Relaxed point defects in SrBaBi6 (Fm-3m)

Each is one defect in a periodic cell, named by the atoms that it adds and removes. Nearby atoms may have rearranged, and its site needn't be the most stable one. Unless it was free, the lattice is the bulk crystal's, which may come from another functional.

One interstitial H atom (Ba4Bi24HSr4), relaxed in r2SCAN+rVV10 with the lattice free:
33
Lattice="0.0037 0.0036 -10.0776 10.1794 -0.0283 -0.0037 0.0284 -10.1794 0.0037" pbc="T T T"
Ba 10.183 -5.132 -10.061
Bi 7.633 -7.681 -10.017
Bi 2.554 -7.637 -9.999
Sr 5.087 -5.121 -10.009
Bi 2.529 -2.578 -10.037
Bi 7.649 -2.581 -10.003
Sr 10.165 -0.048 -10.013
Bi 5.092 -7.732 -7.521
Bi 10.188 -7.668 -7.538
Bi 2.525 -5.138 -7.522
Bi 7.647 -5.127 -7.538
Bi 10.149 -2.61 -7.526
Bi 5.034 -2.545 -7.538
Bi 2.562 -0.073 -7.538
Bi 7.554 -0.043 -7.525
Bi 7.621 -7.694 -5.056
Bi 2.553 -7.625 -5.046
Ba 5.099 -5.112 -5.044
Sr 10.167 -5.147 -5.011
Bi 2.508 -2.599 -5.029
Bi 7.661 -2.583 -5.05
Ba 10.175 -0.037 -5.048
Sr 5.036 -0.071 -4.905
H 4.204 -0.902 -2.559
Bi 7.722 -10.171 -2.484
Bi 2.446 -9.944 -2.476
Bi 10.133 -7.672 -2.493
Bi 5.143 -7.593 -2.484
Bi 7.643 -5.181 -2.493
Bi 2.545 -5.073 -2.502
Bi 5.343 -2.69 -2.48
Bi 0.034 -2.562 -2.502
Ba 5.05 -0.057 -0.069
